Relaxed structures from a DFT study of these cases:
- pseudomorphic Ni on Pd(100)
- Ni (Fm-3m)

They can include metastable forms and reference structures, such as a clean host or a free molecule. Learned potentials proposed many of the starting structures, and made any amorphous part.

Whole layers (NiPd9, net moment 4.6 μB), relaxed in r2SCAN+rVV10 with the first 2 atoms held:
10
Lattice="2.7509 0 0 0 2.7509 0 0 0 37.6" pbc="T T F"
Pd 0 0 2
Pd 1.375 1.375 3.945
Pd 0 0 5.885
Pd 1.376 1.375 7.839
Pd 0.001 0 9.792
Pd 1.376 1.375 11.741
Pd 2.75 0 13.688
Pd 1.38 1.375 15.644
Pd 0.01 0 17.643
Ni 1.372 1.375 19.253

Whole layers (NiPd9, net moment 2.1 μB), relaxed in PBEsol with the first 2 atoms held:
10
Lattice="2.7403 0 0 0 2.7403 0 0 0 37.4549" pbc="T T F"
Pd 0 0 1.992
Pd 1.37 1.37 3.93
Pd 0 0 5.861
Pd 1.37 1.37 7.797
Pd 0 0 9.732
Pd 1.37 1.37 11.669
Pd 0.001 0 13.61
Pd 1.371 1.37 15.561
Pd 0.001 0 17.53
Ni 1.371 1.37 19.125

Whole layers (NiPd9, net moment 2.3 μB), relaxed in rev-vdW-DF2 with the first 2 atoms held:
10
Lattice="2.769 0 0 0 2.769 0 0 0 37.8474" pbc="T T F"
Pd 0 0 2.013
Pd 1.385 1.385 3.971
Pd 0 0 5.923
Pd 1.384 1.385 7.88
Pd 0 0 9.836
Pd 1.384 1.385 11.794
Pd 0 0 13.755
Pd 1.385 1.385 15.728
Pd 0 0 17.718
Ni 1.385 1.385 19.332

Whole layers (NiPd9, net moment 3.6 μB), relaxed in RPBE with the first 2 atoms held:
10
Lattice="2.8144 0 0 0 2.8144 0 0 0 38.4671" pbc="T T F"
Pd 0 0 2.046
Pd 1.407 1.407 4.036
Pd 0 0 6.019
Pd 1.407 1.407 8.012
Pd 0 0 10.005
Pd 1.407 1.407 11.996
Pd 2.814 0 13.99
Pd 1.407 1.407 15.996
Pd 2.814 0 18.022
Ni 1.407 1.407 19.645

Whole layers (Ni2Pd9, net moment 5.3 μB), relaxed in r2SCAN+rVV10 with the first 2 atoms held:
11
Lattice="2.7509 0 0 0 2.7509 0 0 0 37.6" pbc="T T F"
Pd 0 0 2
Pd 1.375 1.375 3.945
Pd 0.001 0 5.886
Pd 1.377 1.375 7.84
Pd 0.002 2.751 9.794
Pd 1.379 1.375 11.743
Pd 0.004 2.75 13.687
Pd 1.38 1.375 15.645
Pd 0.005 2.75 17.622
Ni 1.381 1.375 19.338
Ni 0.005 2.75 20.666

Whole layers (Ni2Pd9, net moment 2.3 μB), relaxed in PBEsol with the first 2 atoms held:
11
Lattice="2.7403 0 0 0 2.7403 0 0 0 37.4549" pbc="T T F"
Pd 0 0 1.992
Pd 1.37 1.37 3.93
Pd 0 0 5.862
Pd 1.37 1.37 7.798
Pd 0 0 9.734
Pd 1.37 1.37 11.671
Pd 0 0 13.608
Pd 1.37 1.37 15.555
Pd 0 0 17.518
Ni 1.37 1.37 19.231
Ni 0 0 20.574

Whole layers (Ni2Pd9, net moment 2.5 μB), relaxed in rev-vdW-DF2 with the first 2 atoms held:
11
Lattice="2.769 0 0 0 2.769 0 0 0 37.8474" pbc="T T F"
Pd 0 0 2.013
Pd 1.385 1.385 3.971
Pd 0 0 5.923
Pd 1.385 1.385 7.88
Pd 0 0 9.836
Pd 1.385 1.384 11.793
Pd 0.001 0 13.751
Pd 1.385 1.384 15.72
Pd 0.001 0 17.704
Ni 1.385 1.384 19.434
Ni 0 0 20.79

Whole layers (Ni2Pd9, net moment 4.1 μB), relaxed in RPBE with the first 2 atoms held:
11
Lattice="2.8144 0 0 0 2.8144 0 0 0 38.4671" pbc="T T F"
Pd 0 0 2.046
Pd 1.407 1.407 4.036
Pd 0 0 6.019
Pd 1.407 1.407 8.012
Pd 0 0 10.005
Pd 1.407 1.407 11.997
Pd 0 0 13.987
Pd 1.407 1.407 15.989
Pd 0 0 18.008
Ni 1.407 1.407 19.763
Ni 0 0 21.136

Whole layers (Ni3Pd9, net moment 5.8 μB), relaxed in r2SCAN+rVV10 with the first 2 atoms held:
12
Lattice="2.7509 0 0 0 2.7509 0 0 0 37.6" pbc="T T F"
Pd 0 0 2
Pd 1.375 1.375 3.945
Pd 0.001 0 5.885
Pd 1.376 1.375 7.839
Pd 0.001 0 9.793
Pd 1.376 1.376 11.743
Pd 0.001 0 13.689
Pd 1.377 1.375 15.642
Pd 0.002 0 17.622
Ni 1.379 1.375 19.297
Ni 0.005 0 20.721
Ni 1.381 1.375 22.058

Whole layers (Ni3Pd9, net moment 2.8 μB), relaxed in PBEsol with the first 2 atoms held:
12
Lattice="2.7403 0 0 0 2.7403 0 0 0 37.4549" pbc="T T F"
Pd 0 0 1.992
Pd 1.37 1.37 3.93
Pd 0 0 5.862
Pd 1.37 1.37 7.798
Pd 0 0 9.735
Pd 1.37 1.37 11.672
Pd 0 0 13.609
Pd 1.37 1.37 15.553
Pd 0 0 17.517
Ni 1.37 1.37 19.207
Ni 0 0 20.624
Ni 1.37 1.37 21.979

Whole layers (Ni3Pd9, net moment 3 μB), relaxed in rev-vdW-DF2 with the first 2 atoms held:
12
Lattice="2.769 0 0 0 2.769 0 0 0 37.8474" pbc="T T F"
Pd 0 0 2.013
Pd 1.385 1.385 3.971
Pd 0 0 5.923
Pd 1.385 1.385 7.88
Pd 0 0 9.836
Pd 1.385 1.385 11.794
Pd 0 0 13.751
Pd 1.385 1.385 15.716
Pd 0 0 17.702
Ni 1.385 1.385 19.406
Ni 0 0 20.836
Ni 1.385 1.385 22.207

Whole layers (Ni3Pd9, net moment 4.7 μB), relaxed in RPBE with the first 2 atoms held:
12
Lattice="2.8144 0 0 0 2.8144 0 0 0 38.4671" pbc="T T F"
Pd 0 0 2.046
Pd 1.407 1.407 4.036
Pd 0 0 6.019
Pd 1.407 1.407 8.013
Pd 0 0 10.006
Pd 1.407 1.407 11.999
Pd 0 0 13.99
Pd 1.407 1.407 15.988
Pd 0 0 18.009
Ni 1.407 1.407 19.738
Ni 0 0 21.198
Ni 1.407 1.407 22.583

Whole layers (NiPd9, net moment 4.5 μB), relaxed in r2SCAN+rVV10 with the first 2 atoms held:
10
Lattice="2.7509 0 0 0 2.7509 0 0 0 37.6" pbc="T T F"
Pd 0 0 2
Pd 1.375 1.375 3.945
Pd 0.001 0 5.888
Pd 1.377 1.375 7.843
Pd 0.001 0 9.794
Pd 1.378 1.375 11.742
Pd 0.013 0 13.699
Pd 1.402 1.375 15.684
Ni 0.007 0 17.385
Pd 1.322 1.375 19.059

Whole layers (NiPd9, net moment 2.2 μB), relaxed in PBEsol with the first 2 atoms held:
10
Lattice="2.7403 0 0 0 2.7403 0 0 0 37.4549" pbc="T T F"
Pd 0 0 1.992
Pd 1.37 1.37 3.93
Pd 0 0 5.861
Pd 1.37 1.37 7.796
Pd 0 0 9.731
Pd 1.37 1.37 11.672
Pd 0.001 0 13.621
Pd 1.371 1.37 15.584
Ni 0.001 0 17.261
Pd 1.371 1.37 18.909

Whole layers (NiPd9, net moment 2.4 μB), relaxed in rev-vdW-DF2 with the first 2 atoms held:
10
Lattice="2.769 0 0 0 2.769 0 0 0 37.8474" pbc="T T F"
Pd 0 0 2.013
Pd 1.385 1.385 3.971
Pd 0 0 5.923
Pd 1.384 1.385 7.879
Pd 2.769 0 9.834
Pd 1.384 1.385 11.795
Pd 2.769 0 13.765
Pd 1.385 1.385 15.75
Ni 0 0 17.439
Pd 1.385 1.385 19.107

Whole layers (NiPd9, net moment 3.6 μB), relaxed in RPBE with the first 2 atoms held:
10
Lattice="2.8144 0 0 0 2.8144 0 0 0 38.4671" pbc="T T F"
Pd 0 0 2.046
Pd 1.407 1.407 4.036
Pd 0 0 6.02
Pd 1.407 1.407 8.012
Pd 2.814 0 10.003
Pd 1.406 1.407 11.997
Pd 2.814 0 14.001
Pd 1.408 1.407 16.024
Ni 0.001 0 17.736
Pd 1.409 1.407 19.425
